Relaxed surfaces of LiTi2Al3 (P4/mmm)

Miller indices refer to the conventional cell with roughly a = 2.9 Å, c = 11.3 Å. A slab's termination, or an adsorbate's site, needn't be the most stable one. Unless it was free, the lattice is the bulk crystal's, which may come from another functional.

A (103) slab (12 Al, 4 Li and 8 Ti atoms), relaxed in r2SCAN with the first 12 atoms held:
24
Lattice="2.8982 0 0 0 14.1539 0 0 0 21.6815" pbc="T T F"
Ti 0 1.094 9.648
Al 1.449 12.875 9.637
Al 1.449 3.516 9.697
Ti 0 5.939 9.747
Li 0 10.593 9.697
Al 1.449 8.312 9.758
Al 1.449 11.094 11.924
Ti 0 13.467 11.935
Al 1.449 1.736 11.984
Ti 0 4.158 12.034
Al 1.449 6.531 12.045
Li 0 8.813 11.984
Li 0 12.228 7.206
Al 1.449 0.444 7.33
Al 1.449 5.144 7.358
Al 1.449 9.85 7.408
Ti 0 2.784 7.459
Ti 0 7.55 7.566
Ti 0 11.856 14.115
Ti 0 2.468 14.223
Al 1.449 0.108 14.324
Al 1.449 9.556 14.274
Al 1.449 4.808 14.351
Li 0 7.178 14.475

A (103) slab (12 Al, 4 Li and 8 Ti atoms), relaxed in r2SCAN with the first 12 atoms held:
24
Lattice="2.8982 0 0 0 14.1539 0 0 0 21.6815" pbc="T T F"
Li 0 12.228 5.956
Al 1.449 0.444 6.08
Al 1.449 5.144 6.108
Ti 0 2.784 6.209
Al 1.449 9.85 6.158
Ti 0 7.55 6.316
Ti 0 1.094 8.398
Al 1.449 3.516 8.447
Li 0 10.593 8.447
Al 1.449 12.875 8.387
Ti 0 5.939 8.497
Al 1.449 8.312 8.508
Al 1.449 11.133 10.648
Ti 0 13.511 10.636
Al 1.449 1.775 10.706
Ti 0 4.181 10.739
Li 0 8.85 10.801
Al 1.449 6.557 10.886
Ti 0 11.906 12.839
Ti 0 2.496 12.943
Al 1.449 0.145 13.038
Al 1.449 4.832 13.087
Al 1.449 9.618 13.051
Li 0 7.221 13.307

A (103) slab with O added as an adsorbate (36 Al, 12 Li, 1 O and 24 Ti atoms), relaxed in r2SCAN with the first 36 atoms held:
73
Lattice="8.6947 0 0 0 14.1539 0 0 0 21.6815" pbc="T T F"
Li 0 12.228 5.956
Li 2.898 12.228 5.956
Li 5.796 12.228 5.956
Al 1.449 0.444 6.08
Al 4.347 0.444 6.08
Al 7.246 0.444 6.08
Al 1.449 5.144 6.108
Al 4.347 5.144 6.108
Al 7.246 5.144 6.108
Ti 0 2.784 6.209
Ti 2.898 2.784 6.209
Ti 5.796 2.784 6.209
Al 1.449 9.85 6.158
Al 4.347 9.85 6.158
Al 7.246 9.85 6.158
Ti 0 7.55 6.316
Ti 2.898 7.55 6.316
Ti 5.796 7.55 6.316
Ti 0 1.094 8.398
Ti 2.898 1.094 8.398
Ti 5.796 1.094 8.398
Al 1.449 3.516 8.447
Al 4.347 3.516 8.447
Al 7.246 3.516 8.447
Li 0 10.593 8.447
Li 2.898 10.593 8.447
Li 5.796 10.593 8.447
Al 1.449 12.875 8.387
Al 4.347 12.875 8.387
Al 7.246 12.875 8.387
Ti 0 5.939 8.497
Ti 2.898 5.939 8.497
Ti 5.796 5.939 8.497
Al 1.449 8.312 8.508
Al 4.347 8.312 8.508
Al 7.246 8.312 8.508
Ti 5.796 13.487 10.637
Al 1.449 1.779 10.676
Al 4.351 1.767 10.693
Al 7.242 1.767 10.693
Ti 0.002 4.187 10.734
Ti 2.897 4.187 10.734
Ti 5.796 4.164 10.73
Li 2.93 8.83 10.724
Li 8.663 8.83 10.724
Al 1.449 11.142 10.668
Al 4.328 11.129 10.664
Al 7.265 11.129 10.664
Ti -0.001 13.517 10.662
Ti 2.899 13.517 10.662
Li 5.796 8.86 10.811
Al 4.357 6.549 10.898
Al 7.236 6.549 10.898
Al 1.449 6.584 10.913
Al 1.449 9.431 12.848
Ti 0.014 2.436 12.913
Ti 2.884 2.436 12.913
Ti 5.796 2.483 12.937
Ti 5.796 11.846 12.85
Ti 0.038 11.886 12.931
Ti 2.86 11.886 12.931
Al 4.373 0.12 13.033
Al 7.22 0.12 13.033
Al 4.316 9.57 13.041
Al 7.277 9.57 13.041
Al 1.449 4.804 13.098
Al 4.349 4.8 13.09
Al 7.244 4.8 13.09
Al 1.449 0.136 13.173
Li 2.912 7.163 13.33
Li 8.681 7.163 13.33
Li 5.796 7.207 13.352
O 1.449 12.616 14.005

A (103) slab with O added as an adsorbate (36 Al, 12 Li, 1 O and 24 Ti atoms), relaxed in r2SCAN with the first 36 atoms held:
73
Lattice="8.6947 0 0 0 14.1539 0 0 0 21.6815" pbc="T T F"
Li 0 12.228 5.956
Li 2.898 12.228 5.956
Li 5.796 12.228 5.956
Al 1.449 0.444 6.08
Al 4.347 0.444 6.08
Al 7.246 0.444 6.08
Al 1.449 5.144 6.108
Al 4.347 5.144 6.108
Al 7.246 5.144 6.108
Ti 0 2.784 6.209
Ti 2.898 2.784 6.209
Ti 5.796 2.784 6.209
Al 1.449 9.85 6.158
Al 4.347 9.85 6.158
Al 7.246 9.85 6.158
Ti 0 7.55 6.316
Ti 2.898 7.55 6.316
Ti 5.796 7.55 6.316
Ti 0 1.094 8.398
Ti 2.898 1.094 8.398
Ti 5.796 1.094 8.398
Al 1.449 3.516 8.447
Al 4.347 3.516 8.447
Al 7.246 3.516 8.447
Li 0 10.593 8.447
Li 2.898 10.593 8.447
Li 5.796 10.593 8.447
Al 1.449 12.875 8.387
Al 4.347 12.875 8.387
Al 7.246 12.875 8.387
Ti 0 5.939 8.497
Ti 2.898 5.939 8.497
Ti 5.796 5.939 8.497
Al 1.449 8.312 8.508
Al 4.347 8.312 8.508
Al 7.246 8.312 8.508
Al 4.34 11.134 10.64
Al 7.253 11.134 10.64
Ti 5.796 13.499 10.622
Al 1.449 1.786 10.677
Al 4.364 1.778 10.699
Al 7.229 1.778 10.699
Ti 0.002 4.179 10.723
Ti 2.896 4.179 10.723
Ti 5.796 4.186 10.75
Al 1.449 11.146 10.65
Ti 0.01 13.538 10.668
Ti 2.888 13.538 10.668
Li 0 8.86 10.801
Li 2.898 8.86 10.801
Li 5.796 8.852 10.804
Al 1.449 6.568 10.854
Al 4.339 6.556 10.895
Al 7.254 6.556 10.895
Ti 2.907 11.888 12.839
Ti 5.796 11.87 12.831
Ti 8.686 11.888 12.839
Al 4.39 0.107 13.027
Al 7.203 0.107 13.027
Ti 0.002 2.432 12.97
Ti 2.896 2.432 12.97
Ti 5.796 2.503 12.953
Al 1.449 4.931 13.008
Al 1.449 9.603 13.041
Al 4.351 9.599 13.05
Al 7.242 9.599 13.05
Al 4.315 4.811 13.113
Al 7.278 4.811 13.113
Al 1.449 14.147 13.197
Li 2.9 7.227 13.318
Li 5.796 7.185 13.307
Li 8.693 7.227 13.318
O 1.449 1.666 13.989
